Relaxed structures from a DFT study of these cases:
- tricarbonyl(2,3-dimethylbutadiene)ruthenium adsorbed on a full inhibitor layer of trimethoxy(propyl)silane (bound by Si(nPr)(OMe)3 → SiC5H13O2* + CH3O*; 1.7 per nm²) on bare TiN(100)
- the reaction Ru(dmbd)(CO)3 → Ru(dmbd)(CO)2* + CO* (Ru(dmbd)(CO)3 = tricarbonyl(2,3-dimethylbutadiene)ruthenium) at a full inhibitor layer of trimethoxy(propyl)silane (bound by Si(nPr)(OMe)3 → SiC5H13O2* + CH3O*; 1.7 per nm²) on bare TiN(100)
- the reaction [CH3O]* + Ru(dmbd)(CO)3 → [CH3O]Ru(dmbd)(CO)2* + CO (Ru(dmbd)(CO)3 = tricarbonyl(2,3-dimethylbutadiene)ruthenium) at a full inhibitor layer of trimethoxy(propyl)silane (bound by Si(nPr)(OMe)3 → SiC5H13O2* + CH3O*; 1.7 per nm²) on bare TiN(100)
- tricarbonyl(2,3-dimethylbutadiene)ruthenium adsorbed on a full inhibitor layer of trimethoxy(propyl)silane (bound by Si(nPr)(OMe)3 → SiC5H13O2* + CH3O*; 1.7 per nm²), less one molecule per cell, on bare TiN(100)
- the reaction Ru(dmbd)(CO)3 → Ru(CO)3* + dmbd* (Ru(dmbd)(CO)3 = tricarbonyl(2,3-dimethylbutadiene)ruthenium) at a full inhibitor layer of trimethoxy(propyl)silane (bound by Si(nPr)(OMe)3 → SiC5H13O2* + CH3O*; 1.7 per nm²), less one molecule per cell, on bare TiN(100)
- the reaction [CH3O]* + Ru(dmbd)(CO)3 → [CH3O]Ru(dmbd)(CO)2* + CO (Ru(dmbd)(CO)3 = tricarbonyl(2,3-dimethylbutadiene)ruthenium) at a full inhibitor layer of trimethoxy(propyl)silane (bound by Si(nPr)(OMe)3 → SiC5H13O2* + CH3O*; 1.7 per nm²), less one molecule per cell, on bare TiN(100)

They can include metastable forms and reference structures, such as a clean host or a free molecule. Learned potentials proposed many of the starting structures, and made any amorphous part.

A slab (C21H42N80O9RuSi2Ti80), relaxed in r2SCAN+rVV10 with the first 80 atoms held:
235
Lattice="13.3585 0 0 0 13.3585 0 0 0 27.5" pbc="T T F"
N 0 0 6
N 6.679 0 6
Ti 4.676 0.668 6
Ti 11.355 0.668 6
N 2.672 1.336 6
N 9.351 1.336 6
Ti 0.668 2.004 6
Ti 7.347 2.004 6
N 5.343 2.672 6
N 12.023 2.672 6
Ti 3.34 3.34 6
Ti 10.019 3.34 6
N 1.336 4.008 6
N 8.015 4.008 6
Ti 6.011 4.676 6
Ti 12.691 4.676 6
N 4.008 5.343 6
N 10.687 5.343 6
Ti 2.004 6.011 6
Ti 8.683 6.011 6
N 0 6.679 6
N 6.679 6.679 6
Ti 4.676 7.347 6
Ti 11.355 7.347 6
N 2.672 8.015 6
N 9.351 8.015 6
Ti 0.668 8.683 6
Ti 7.347 8.683 6
N 5.343 9.351 6
N 12.023 9.351 6
Ti 3.34 10.019 6
Ti 10.019 10.019 6
N 1.336 10.687 6
N 8.015 10.687 6
Ti 6.011 11.355 6
Ti 12.691 11.355 6
N 4.008 12.023 6
N 10.687 12.023 6
Ti 2.004 12.691 6
Ti 8.683 12.691 6
Ti 0 0 8.112
Ti 6.679 0 8.112
N 4.676 0.668 8.112
N 11.355 0.668 8.112
Ti 2.672 1.336 8.112
Ti 9.351 1.336 8.112
N 0.668 2.004 8.112
N 7.347 2.004 8.112
Ti 5.343 2.672 8.112
Ti 12.023 2.672 8.112
N 3.34 3.34 8.112
N 10.019 3.34 8.112
Ti 1.336 4.008 8.112
Ti 8.015 4.008 8.112
N 6.011 4.676 8.112
N 12.691 4.676 8.112
Ti 4.008 5.343 8.112
Ti 10.687 5.343 8.112
N 2.004 6.011 8.112
N 8.683 6.011 8.112
Ti 0 6.679 8.112
Ti 6.679 6.679 8.112
N 4.676 7.347 8.112
N 11.355 7.347 8.112
Ti 2.672 8.015 8.112
Ti 9.351 8.015 8.112
N 0.668 8.683 8.112
N 7.347 8.683 8.112
Ti 5.343 9.351 8.112
Ti 12.023 9.351 8.112
N 3.34 10.019 8.112
N 10.019 10.019 8.112
Ti 1.336 10.687 8.112
Ti 8.015 10.687 8.112
N 6.011 11.355 8.112
N 12.691 11.355 8.112
Ti 4.008 12.023 8.112
Ti 10.687 12.023 8.112
N 2.004 12.691 8.112
N 8.683 12.691 8.112
N 6.688 0.005 10.241
Ti 11.375 0.63 10.218
Ti 4.692 0.679 10.235
N 2.672 1.338 10.238
N 9.348 1.334 10.243
Ti 0.649 1.971 10.215
Ti 7.324 2 10.162
N 12.027 2.661 10.245
Ti 10.038 3.326 10.232
Ti 3.364 3.359 10.229
N 1.34 4.001 10.227
N 8.007 3.994 10.249
Ti 5.979 4.667 10.225
Ti 12.688 4.677 10.22
N 10.689 5.345 10.237
Ti 2.014 6.019 10.208
Ti 8.684 6.004 10.232
N 0.007 6.679 10.231
N 6.677 6.675 10.23
Ti 4.671 7.319 10.198
Ti 11.363 7.347 10.194
N 2.67 8.023 10.229
N 9.362 8.016 10.242
Ti 0.645 8.694 10.247
Ti 7.355 8.68 10.211
N 5.343 9.348 10.232
Ti 3.331 10.022 10.21
Ti 10.049 10.034 10.221
N 1.329 10.687 10.242
N 8.022 10.683 10.231
Ti 6.019 11.375 10.228
Ti 12.684 11.379 10.245
N 4 12.026 10.231
Ti 1.971 12.69 10.215
Ti 8.691 12.691 10.216
N 0 0 10.277
N 5.347 2.67 10.255
N 4.003 5.346 10.262
N 12.024 9.36 10.262
N 10.685 12.02 10.265
Ti 2.672 1.293 12.231
Ti 9.431 1.323 12.222
Ti 1.355 3.99 12.208
Ti 8.045 4.083 12.231
Ti 10.661 5.254 12.224
Ti 6.662 6.67 12.218
Ti 2.683 8.042 12.21
Ti 9.252 8.017 12.231
Ti 5.36 9.366 12.216
Ti 8.029 10.677 12.216
Ti 3.999 12.009 12.21
N 11.301 0.654 12.295
N 0.728 2.034 12.278
Ti 5.216 2.746 12.309
Ti 12.032 2.705 12.325
N 12.699 4.666 12.349
N 2.003 6.023 12.35
Ti 0.115 6.622 12.265
N 4.681 7.376 12.316
Ti 12.053 9.476 12.306
N 10.008 10.001 12.333
Ti 1.374 10.686 12.291
N 2.034 12.693 12.315
N 8.669 12.694 12.312
Ti 6.637 13.225 12.287
N 4.671 0.658 12.359
N 3.324 3.347 12.375
N 10.016 3.335 12.395
N 6.016 4.685 12.359
N 8.676 6.008 12.401
N 0.674 8.683 12.356
N 7.341 8.677 12.396
N 3.353 10.015 12.367
N 6.007 11.335 12.403
N 12.684 11.363 12.382
Ti 13.332 0.04 12.541
Ti 3.984 5.403 12.507
Ti 10.643 12.022 12.542
N 11.317 7.304 12.696
N 7.396 2.025 12.751
C 12.894 1.208 14.283
Si 11.704 7.411 14.346
Si 7 1.82 14.386
H 2.719 1.906 14.416
O 12.285 2.275 14.402
O 4.022 5.591 14.398
O 10.462 11.972 14.408
O 6.763 0.163 14.497
O 13.211 6.689 14.469
O 1.388 10.848 14.545
O 5.507 2.532 14.562
O 11.895 9.038 14.572
H 10.002 2.047 14.795
H 8.698 7.388 14.794
H 8.449 11.851 14.821
H 1.547 3.786 14.934
H 5.972 6.107 14.88
H 9.352 10.315 14.933
C 1.025 11.927 14.881
H 4.77 7.408 15.037
H 1.778 6.448 15.127
H 1.202 8.138 15.103
C 9.41 11.402 15.114
H 4.89 12.889 15.108
C 4.918 6.322 15.156
C 2.469 1.331 15.31
H 10.419 5.604 15.337
C 0.928 7.102 15.324
C 5.929 12.866 15.449
H 4.12 3.675 15.538
H 6.258 11.83 15.534
C 10.568 6.66 15.61
H 11.921 10.783 15.609
Ru 0.618 0.184 15.694
H 3.317 0.765 15.677
C 8.099 2.421 15.745
H 8.152 3.517 15.661
C 9.515 1.845 15.755
C 5.04 3.148 15.77
C 9.213 7.358 15.765
C 12.094 9.732 15.81
H 9.485 0.757 15.86
C 1.253 3.502 15.949
H 0.177 3.658 16.04
H 5.776 3.868 16.132
H 9.365 8.4 16.06
C 1.669 2.09 16.239
H 4.818 6.085 16.226
H 13.111 9.582 16.173
H 9.536 11.557 16.195
H 0.624 7.014 16.371
H 6.003 13.351 16.426
H 4.863 2.386 16.532
H 8.088 5.643 16.466
H 1.766 4.194 16.626
H 11.089 6.63 16.578
H 11.378 9.378 16.555
C 12.39 13.021 16.589
H 7.607 2.232 16.709
H 11.392 2.09 16.806
H 10.396 3.544 16.765
C 8.304 6.67 16.774
C 10.367 2.454 16.859
H 7.352 7.195 16.877
O 11.522 12.702 17.279
H 2.808 13.182 17.33
C 1.304 1.414 17.431
C 1.777 0.062 17.572
H 9.963 2.212 17.846
H 8.777 6.627 17.758
H 13.165 2.838 18.091
H 1.382 12.858 18.411
C 0.453 2.056 18.486
H 13.189 1.313 18.986
H 1.098 2.505 19.249

A slab (C21H42N80O9RuSi2Ti80), relaxed in r2SCAN+rVV10 with the first 80 atoms held:
235
Lattice="13.3585 0 0 0 13.3585 0 0 0 27.5" pbc="T T F"
N 0 0 6
N 6.679 0 6
Ti 4.676 0.668 6
Ti 11.355 0.668 6
N 2.672 1.336 6
N 9.351 1.336 6
Ti 0.668 2.004 6
Ti 7.347 2.004 6
N 5.343 2.672 6
N 12.023 2.672 6
Ti 3.34 3.34 6
Ti 10.019 3.34 6
N 1.336 4.008 6
N 8.015 4.008 6
Ti 6.011 4.676 6
Ti 12.691 4.676 6
N 4.008 5.343 6
N 10.687 5.343 6
Ti 2.004 6.011 6
Ti 8.683 6.011 6
N 0 6.679 6
N 6.679 6.679 6
Ti 4.676 7.347 6
Ti 11.355 7.347 6
N 2.672 8.015 6
N 9.351 8.015 6
Ti 0.668 8.683 6
Ti 7.347 8.683 6
N 5.343 9.351 6
N 12.023 9.351 6
Ti 3.34 10.019 6
Ti 10.019 10.019 6
N 1.336 10.687 6
N 8.015 10.687 6
Ti 6.011 11.355 6
Ti 12.691 11.355 6
N 4.008 12.023 6
N 10.687 12.023 6
Ti 2.004 12.691 6
Ti 8.683 12.691 6
Ti 0 0 8.112
Ti 6.679 0 8.112
N 4.676 0.668 8.112
N 11.355 0.668 8.112
Ti 2.672 1.336 8.112
Ti 9.351 1.336 8.112
N 0.668 2.004 8.112
N 7.347 2.004 8.112
Ti 5.343 2.672 8.112
Ti 12.023 2.672 8.112
N 3.34 3.34 8.112
N 10.019 3.34 8.112
Ti 1.336 4.008 8.112
Ti 8.015 4.008 8.112
N 6.011 4.676 8.112
N 12.691 4.676 8.112
Ti 4.008 5.343 8.112
Ti 10.687 5.343 8.112
N 2.004 6.011 8.112
N 8.683 6.011 8.112
Ti 0 6.679 8.112
Ti 6.679 6.679 8.112
N 4.676 7.347 8.112
N 11.355 7.347 8.112
Ti 2.672 8.015 8.112
Ti 9.351 8.015 8.112
N 0.668 8.683 8.112
N 7.347 8.683 8.112
Ti 5.343 9.351 8.112
Ti 12.023 9.351 8.112
N 3.34 10.019 8.112
N 10.019 10.019 8.112
Ti 1.336 10.687 8.112
Ti 8.015 10.687 8.112
N 6.011 11.355 8.112
N 12.691 11.355 8.112
Ti 4.008 12.023 8.112
Ti 10.687 12.023 8.112
N 2.004 12.691 8.112
N 8.683 12.691 8.112
Ti 11.371 0.627 10.214
N 9.355 1.333 10.235
Ti 0.665 1.982 10.212
Ti 7.331 2.001 10.216
N 12.03 2.665 10.24
Ti 10.024 3.333 10.227
Ti 3.362 3.365 10.223
N 1.338 4 10.234
N 8.006 4.001 10.237
Ti 5.985 4.674 10.22
Ti 12.698 4.7 10.223
N 10.692 5.347 10.238
Ti 2.01 6.004 10.204
Ti 8.685 6.007 10.23
N 0.005 6.678 10.234
N 6.677 6.681 10.231
Ti 4.667 7.317 10.201
Ti 11.357 7.348 10.182
N 2.671 8.02 10.226
N 9.358 8.021 10.242
Ti 0.641 8.672 10.229
Ti 7.352 8.685 10.216
N 5.342 9.35 10.237
N 12.02 9.352 10.25
Ti 3.34 10.043 10.209
Ti 10.049 10.038 10.213
N 8.013 10.688 10.235
Ti 5.99 11.387 10.236
Ti 12.684 11.362 10.231
N 4.003 12.022 10.235
Ti 2 12.686 10.235
Ti 8.694 12.692 10.216
N 0.003 13.357 10.239
N 6.684 0.005 10.256
Ti 4.676 0.663 10.251
N 2.673 1.342 10.257
N 5.342 2.671 10.255
N 4.004 5.346 10.263
N 1.329 10.685 10.265
N 10.686 12.021 10.263
Ti 9.46 1.321 12.217
Ti 12.054 2.684 12.226
Ti 1.347 3.989 12.234
Ti 8.049 4.101 12.218
Ti 10.667 5.256 12.225
Ti 6.66 6.682 12.218
Ti 2.693 8.026 12.201
Ti 9.253 8.019 12.233
Ti 5.364 9.373 12.23
Ti 8.032 10.676 12.218
Ti 2.671 1.365 12.255
N 0.674 2.013 12.327
Ti 5.225 2.746 12.308
N 6.022 4.695 12.35
N 1.999 6.02 12.343
Ti 0.112 6.624 12.272
N 4.679 7.373 12.315
Ti 12.025 9.472 12.296
N 3.336 9.972 12.296
N 10.001 10.003 12.323
Ti 1.336 10.617 12.323
N 12.673 11.342 12.344
Ti 3.968 12.033 12.348
N 2.009 12.709 12.308
N 8.677 12.698 12.301
Ti 6.634 13.23 12.302
N 4.68 0.681 12.365
N 11.358 0.678 12.358
N 10.029 3.336 12.395
N 3.323 3.351 12.395
N 12.693 4.663 12.357
N 8.679 6.016 12.402
N 0.674 8.682 12.365
N 7.342 8.683 12.397
N 6.016 11.337 12.389
Ti 0.005 13.34 12.363
Ti 3.981 5.393 12.527
Ti 10.658 12.027 12.547
N 7.392 2.029 12.626
N 11.311 7.306 12.717
Si 7.119 1.9 14.299
O 4.006 5.61 14.386
Si 11.714 7.464 14.362
O 10.446 11.948 14.383
Ru 1.912 12.334 14.379
O 6.905 0.265 14.516
O 5.632 2.602 14.546
O 13.227 6.752 14.478
O 11.871 9.103 14.531
C 3.67 11.421 14.537
H 1.06 2.709 14.579
H 10.088 1.48 14.687
C 0.121 13.222 14.676
H 8.445 11.727 14.811
H 0.249 4.352 14.942
H 5.792 6.5 14.949
H 8.767 7.587 14.857
H 1.37 8.096 14.99
H 9.45 10.264 15.015
H 8.637 3.609 15.106
H 4.35 7.52 15.107
C 9.435 11.359 15.127
C 4.711 6.484 15.198
O 4.322 10.682 15.201
C 0.758 3.462 15.3
H 1.726 6.363 15.253
C 0.963 7.138 15.327
H 10.428 5.671 15.35
O 12.728 0.152 15.536
H 3.03 1.911 15.549
C 8.37 2.604 15.472
H 4.284 3.738 15.595
C 10.599 6.718 15.644
H 12.045 10.872 15.551
H 6.268 12.027 15.642
H 5.176 0.063 15.652
C 9.648 1.776 15.652
C 5.282 3.337 15.732
C 12.301 9.826 15.701
C 6.223 13.112 15.673
C 9.255 7.428 15.832
H 0.018 9.728 15.824
H 11.02 3.429 15.904
H 5.977 4.167 15.874
H 9.406 0.829 16.143
C 1.669 11.707 16.1
H 9.425 8.426 16.246
H 9.548 11.593 16.195
H 8.063 5.68 16.288
H 4.629 6.188 16.253
C 10.7 2.534 16.447
H 0.622 7.234 16.36
C 2.625 1.47 16.452
H 7.909 2.774 16.453
H 6.713 0.123 16.578
H 11.583 1.921 16.615
H 5.31 2.67 16.596
C 0.918 3.233 16.611
H 11.129 6.657 16.604
H 11.784 9.434 16.581
C 8.299 6.652 16.728
H 3.104 0.573 16.823
H 7.362 7.192 16.876
C 1.596 2.023 17.11
H 13.25 5.04 17.136
O 1.517 11.302 17.177
H 10.296 2.857 17.411
C 0.347 4.179 17.627
H 8.747 6.472 17.708
H 12.936 3.688 18.228
H 0.017 1.141 18.263
H 1.113 4.534 18.322
C 1.073 1.405 18.375
H 1.621 0.496 18.616
H 1.146 2.091 19.223

A slab (C21H42N80O9RuSi2Ti80), relaxed in r2SCAN+rVV10 with the first 80 atoms held:
235
Lattice="13.3585 0 0 0 13.3585 0 0 0 27.5" pbc="T T F"
N 0 0 6
N 6.679 0 6
Ti 4.676 0.668 6
Ti 11.355 0.668 6
N 2.672 1.336 6
N 9.351 1.336 6
Ti 0.668 2.004 6
Ti 7.347 2.004 6
N 5.343 2.672 6
N 12.023 2.672 6
Ti 3.34 3.34 6
Ti 10.019 3.34 6
N 1.336 4.008 6
N 8.015 4.008 6
Ti 6.011 4.676 6
Ti 12.691 4.676 6
N 4.008 5.343 6
N 10.687 5.343 6
Ti 2.004 6.011 6
Ti 8.683 6.011 6
N 0 6.679 6
N 6.679 6.679 6
Ti 4.676 7.347 6
Ti 11.355 7.347 6
N 2.672 8.015 6
N 9.351 8.015 6
Ti 0.668 8.683 6
Ti 7.347 8.683 6
N 5.343 9.351 6
N 12.023 9.351 6
Ti 3.34 10.019 6
Ti 10.019 10.019 6
N 1.336 10.687 6
N 8.015 10.687 6
Ti 6.011 11.355 6
Ti 12.691 11.355 6
N 4.008 12.023 6
N 10.687 12.023 6
Ti 2.004 12.691 6
Ti 8.683 12.691 6
Ti 0 0 8.112
Ti 6.679 0 8.112
N 4.676 0.668 8.112
N 11.355 0.668 8.112
Ti 2.672 1.336 8.112
Ti 9.351 1.336 8.112
N 0.668 2.004 8.112
N 7.347 2.004 8.112
Ti 5.343 2.672 8.112
Ti 12.023 2.672 8.112
N 3.34 3.34 8.112
N 10.019 3.34 8.112
Ti 1.336 4.008 8.112
Ti 8.015 4.008 8.112
N 6.011 4.676 8.112
N 12.691 4.676 8.112
Ti 4.008 5.343 8.112
Ti 10.687 5.343 8.112
N 2.004 6.011 8.112
N 8.683 6.011 8.112
Ti 0 6.679 8.112
Ti 6.679 6.679 8.112
N 4.676 7.347 8.112
N 11.355 7.347 8.112
Ti 2.672 8.015 8.112
Ti 9.351 8.015 8.112
N 0.668 8.683 8.112
N 7.347 8.683 8.112
Ti 5.343 9.351 8.112
Ti 12.023 9.351 8.112
N 3.34 10.019 8.112
N 10.019 10.019 8.112
Ti 1.336 10.687 8.112
Ti 8.015 10.687 8.112
N 6.011 11.355 8.112
N 12.691 11.355 8.112
Ti 4.008 12.023 8.112
Ti 10.687 12.023 8.112
N 2.004 12.691 8.112
N 8.683 12.691 8.112
N 6.685 0.002 10.248
Ti 11.348 0.638 10.203
N 9.347 1.334 10.225
Ti 0.673 1.991 10.214
Ti 7.335 1.995 10.217
N 12.031 2.666 10.235
Ti 10.02 3.332 10.222
Ti 3.364 3.353 10.226
N 1.339 4.004 10.235
N 8.004 4 10.238
Ti 5.98 4.669 10.222
Ti 12.694 4.701 10.221
N 10.688 5.345 10.229
Ti 2.018 6.012 10.204
Ti 8.683 6.007 10.231
N 0.008 6.679 10.232
N 6.674 6.677 10.232
Ti 4.667 7.319 10.199
Ti 11.357 7.351 10.208
N 2.671 8.021 10.231
N 9.356 8.021 10.235
Ti 0.645 8.674 10.235
Ti 7.351 8.68 10.213
N 5.343 9.348 10.234
Ti 3.341 10.023 10.207
Ti 10.044 10.037 10.217
N 8.018 10.685 10.231
Ti 6.012 11.379 10.227
Ti 12.675 11.357 10.227
Ti 2.004 12.693 10.206
Ti 8.7 12.69 10.218
Ti 4.677 0.679 10.251
N 2.673 1.34 10.263
N 5.346 2.672 10.26
N 4.004 5.343 10.265
N 12.021 9.352 10.251
N 1.333 10.688 10.264
N 4.002 12.027 10.258
N 10.687 12.02 10.259
N 0.004 13.356 10.254
Ti 9.459 1.315 12.215
Ti 12.05 2.689 12.221
Ti 1.348 3.983 12.222
Ti 8.044 4.094 12.216
Ti 10.661 5.253 12.21
Ti 6.655 6.674 12.218
Ti 2.687 8.039 12.221
Ti 9.246 8.02 12.224
Ti 5.359 9.369 12.223
Ti 8.029 10.682 12.214
N 2 12.694 12.24
N 4.692 0.675 12.341
Ti 2.661 1.353 12.307
N 0.658 2.019 12.343
Ti 5.226 2.743 12.318
N 2 6.021 12.331
Ti 0.115 6.628 12.267
N 4.682 7.372 12.314
Ti 12.045 9.472 12.297
N 3.348 9.999 12.333
N 10.001 10.003 12.329
Ti 1.358 10.648 12.297
N 12.685 11.356 12.343
Ti 4.014 12.005 12.296
N 8.684 12.688 12.315
Ti 6.637 13.23 12.294
Ti 13.309 13.353 12.297
N 11.371 0.675 12.362
N 3.32 3.347 12.395
N 10.021 3.332 12.381
N 6.018 4.691 12.362
N 12.692 4.665 12.369
N 8.677 6.013 12.396
N 0.677 8.691 12.372
N 7.338 8.678 12.394
N 6.006 11.334 12.415
Ti 3.98 5.391 12.529
N 7.399 2.012 12.632
N 11.313 7.314 12.642
Ti 10.661 12.012 12.553
Si 7.121 1.857 14.306
Si 11.669 7.408 14.305
Ru 1.991 12.723 14.304
O 3.862 5.659 14.388
O 10.556 11.942 14.391
O 6.856 0.221 14.489
H 9.851 1.081 14.493
O 13.179 6.722 14.494
O 11.863 9.039 14.515
O 5.672 2.613 14.562
H 8.917 8.002 14.629
H 2.624 7.309 14.657
H 11.044 3.27 14.815
H 4.348 7.57 15.017
H 9.375 10.381 15.023
C 2.679 0.931 15.081
H 8.65 3.526 15.127
H 1.186 5.315 15.09
H 10.199 5.652 15.1
C 3.54 6.826 15.066
C 2.91 11.271 15.077
H 7.73 5.909 15.161
H 8.665 12.008 15.196
H 12.846 4.81 15.282
C 9.601 11.433 15.258
C 0.366 12.892 15.251
C 9.736 1.67 15.419
C 8.436 2.495 15.448
C 0.185 5.645 15.375
H 6.068 11.914 15.387
H 4.437 3.912 15.549
C 10.434 6.661 15.475
H 0.283 9.501 15.491
H 5.079 0.02 15.556
H 11.886 1.899 15.582
C 10.985 2.513 15.607
C 9.14 7.483 15.577
C 12.566 9.646 15.614
O 3.458 10.405 15.639
H 12.327 10.705 15.6
C 6.097 12.989 15.558
C 5.399 3.444 15.706
O 3.016 1.802 15.785
H 6.16 4.223 15.791
C 7.921 6.651 15.943
H 7.026 7.268 16.047
O 12.86 13.026 16.021
H 3.323 6.623 16.122
H 9.689 0.889 16.183
H 9.287 8.294 16.296
H 9.961 11.477 16.296
H 0.211 6.004 16.404
H 8.063 2.59 16.474
H 10.864 6.5 16.47
H 6.589 13.196 16.512
H 5.38 2.826 16.605
H 10.964 3.048 16.562
H 12.232 9.199 16.555
H 2.668 4.223 16.867
H 8.077 6.115 16.882
H 1.345 2.399 17.451
H 12.944 2.088 17.888
C 0.436 2.758 17.914
C 2.787 4.417 17.936
H 3.568 5.166 18.067
H 3.126 3.478 18.378
C 0.346 3.963 18.497
C 1.498 4.876 18.551
H 12.035 5.323 18.635
H 11.651 3.637 19.017
C 12.41 4.412 19.113
C 1.411 6.09 19.118
H 2.267 6.752 19.147
H 0.497 6.456 19.566
H 12.531 4.642 20.174

A slab (C12H32N80O6Si2Ti80), relaxed in r2SCAN+rVV10 with the first 80 atoms held:
212
Lattice="13.3585 0 0 0 13.3585 0 0 0 25" pbc="T T F"
N 0 0 6
N 6.679 0 6
Ti 4.676 0.668 6
Ti 11.355 0.668 6
N 2.672 1.336 6
N 9.351 1.336 6
Ti 0.668 2.004 6
Ti 7.347 2.004 6
N 5.343 2.672 6
N 12.023 2.672 6
Ti 3.34 3.34 6
Ti 10.019 3.34 6
N 1.336 4.008 6
N 8.015 4.008 6
Ti 6.011 4.676 6
Ti 12.691 4.676 6
N 4.008 5.343 6
N 10.687 5.343 6
Ti 2.004 6.011 6
Ti 8.683 6.011 6
N 0 6.679 6
N 6.679 6.679 6
Ti 4.676 7.347 6
Ti 11.355 7.347 6
N 2.672 8.015 6
N 9.351 8.015 6
Ti 0.668 8.683 6
Ti 7.347 8.683 6
N 5.343 9.351 6
N 12.023 9.351 6
Ti 3.34 10.019 6
Ti 10.019 10.019 6
N 1.336 10.687 6
N 8.015 10.687 6
Ti 6.011 11.355 6
Ti 12.691 11.355 6
N 4.008 12.023 6
N 10.687 12.023 6
Ti 2.004 12.691 6
Ti 8.683 12.691 6
Ti 0 0 8.112
Ti 6.679 0 8.112
N 4.676 0.668 8.112
N 11.355 0.668 8.112
Ti 2.672 1.336 8.112
Ti 9.351 1.336 8.112
N 0.668 2.004 8.112
N 7.347 2.004 8.112
Ti 5.343 2.672 8.112
Ti 12.023 2.672 8.112
N 3.34 3.34 8.112
N 10.019 3.34 8.112
Ti 1.336 4.008 8.112
Ti 8.015 4.008 8.112
N 6.011 4.676 8.112
N 12.691 4.676 8.112
Ti 4.008 5.343 8.112
Ti 10.687 5.343 8.112
N 2.004 6.011 8.112
N 8.683 6.011 8.112
Ti 0 6.679 8.112
Ti 6.679 6.679 8.112
N 4.676 7.347 8.112
N 11.355 7.347 8.112
Ti 2.672 8.015 8.112
Ti 9.351 8.015 8.112
N 0.668 8.683 8.112
N 7.347 8.683 8.112
Ti 5.343 9.351 8.112
Ti 12.023 9.351 8.112
N 3.34 10.019 8.112
N 10.019 10.019 8.112
Ti 1.336 10.687 8.112
Ti 8.015 10.687 8.112
N 6.011 11.355 8.112
N 12.691 11.355 8.112
Ti 4.008 12.023 8.112
Ti 10.687 12.023 8.112
N 2.004 12.691 8.112
N 8.683 12.691 8.112
N 0.002 -0.001 10.234
N 6.687 0.002 10.244
Ti 11.344 0.638 10.208
Ti 4.689 0.68 10.239
N 2.67 1.34 10.24
N 9.346 1.335 10.233
Ti 0.665 2.006 10.206
Ti 7.334 1.995 10.204
N 12.028 2.667 10.235
Ti 10.022 3.331 10.228
Ti 3.361 3.359 10.227
N 1.339 4.007 10.233
N 8.004 3.998 10.241
Ti 5.98 4.665 10.222
Ti 12.695 4.7 10.224
N 10.69 5.347 10.234
Ti 2.017 6.011 10.212
Ti 8.685 6.007 10.229
N 0.008 6.679 10.234
N 6.674 6.677 10.233
Ti 4.666 7.321 10.201
Ti 11.359 7.354 10.205
N 2.671 8.018 10.233
N 9.356 8.021 10.235
Ti 0.646 8.674 10.241
Ti 7.351 8.683 10.213
N 5.345 9.347 10.235
N 12.021 9.35 10.243
Ti 3.345 10.014 10.208
Ti 10.045 10.038 10.22
N 1.333 10.685 10.238
N 8.019 10.686 10.235
Ti 6.013 11.378 10.232
Ti 12.668 11.35 10.223
N 4.006 12.024 10.233
Ti 2.006 12.687 10.204
Ti 8.696 12.692 10.223
N 5.344 2.671 10.252
N 4.004 5.344 10.265
N 10.685 12.022 10.263
Ti 2.648 1.309 12.222
Ti 9.455 1.317 12.223
Ti 12.051 2.685 12.219
Ti 1.35 3.982 12.219
Ti 8.043 4.094 12.22
Ti 10.662 5.252 12.216
Ti 6.656 6.67 12.218
Ti 2.685 8.041 12.221
Ti 9.246 8.022 12.223
Ti 5.36 9.366 12.223
Ti 1.365 10.686 12.219
Ti 8.036 10.683 12.219
Ti 3.985 12.015 12.22
Ti 13.342 13.348 12.224
Ti 5.212 2.739 12.298
Ti 0.117 6.63 12.267
N 4.681 7.371 12.329
Ti 12.048 9.481 12.285
N 10.007 10.008 12.339
N 8.681 12.693 12.335
Ti 6.639 13.226 12.284
N 4.663 0.66 12.368
N 11.37 0.68 12.356
N 0.668 1.996 12.385
N 3.314 3.334 12.387
N 10.023 3.331 12.401
N 6.018 4.683 12.358
N 12.695 4.667 12.383
N 2.003 6.023 12.352
N 8.678 6.013 12.401
N 0.675 8.692 12.366
N 7.337 8.68 12.396
N 3.341 10.018 12.389
N 6.004 11.336 12.408
N 12.712 11.367 12.371
N 2.004 12.689 12.384
Ti 3.986 5.389 12.509
Ti 10.665 12.023 12.53
N 7.384 2.018 12.669
N 11.315 7.322 12.663
Si 7.066 1.855 14.323
Si 11.677 7.44 14.315
O 3.927 5.562 14.405
O 10.616 11.979 14.415
O 6.802 0.21 14.519
O 13.19 6.759 14.537
O 11.885 9.077 14.523
H 9.751 1.036 14.578
O 5.589 2.573 14.558
H 8.882 7.97 14.641
H 2.724 7.21 14.788
H 9.434 10.37 14.934
H 11.047 3.117 15.055
H 1.195 5.362 15.136
H 10.24 5.679 15.132
C 3.652 6.702 15.134
H 4.465 7.445 15.068
H 8.686 11.975 15.148
H 8.626 3.486 15.169
H 12.861 4.811 15.208
H 7.757 5.859 15.212
C 9.634 11.416 15.219
H 4.879 0.033 15.279
H 0.399 9.463 15.323
H 5.895 11.926 15.324
C 0.173 5.657 15.38
H 12.551 10.793 15.384
C 9.609 1.584 15.524
C 8.355 2.475 15.509
C 10.448 6.696 15.5
C 12.709 9.721 15.497
C 5.888 13.008 15.458
H 4.062 3.476 15.57
C 9.129 7.479 15.596
H 11.755 1.68 15.818
C 10.89 2.347 15.82
C 5.093 3.187 15.751
H 5.66 4.092 15.975
C 7.941 6.612 15.986
H 7.03 7.205 16.096
H 9.469 0.778 16.249
H 3.497 6.464 16.198
H 9.254 8.306 16.3
H 9.944 11.416 16.275
H 0.127 5.963 16.428
H 7.961 2.605 16.523
H 10.878 6.556 16.498
H 12.417 9.407 16.503
H 6.199 13.248 16.479
H 5.16 2.483 16.586
H 10.84 2.849 16.79
H 8.126 6.088 16.927
